Relaxed crystal structures

Ni2CuAl (Fm-3m), relaxed in r2SCAN:
{"group": "Fm-3m", "cell": {"a": 5.647}, "sites": [["Cu", "4a", 0, 0, 0], ["Ni", "8c", 0.25, 0.25, 0.25], ["Al", "4b", 0.5, 0.5, 0.5]]}

Au2CuAl (Fm-3m), relaxed in PBEsol:
{"group": "Fm-3m", "cell": {"a": 6.199}, "sites": [["Cu", "4a", 0, 0, 0], ["Au", "8c", 0.25, 0.25, 0.25], ["Al", "4b", 0.5, 0.5, 0.5]]}
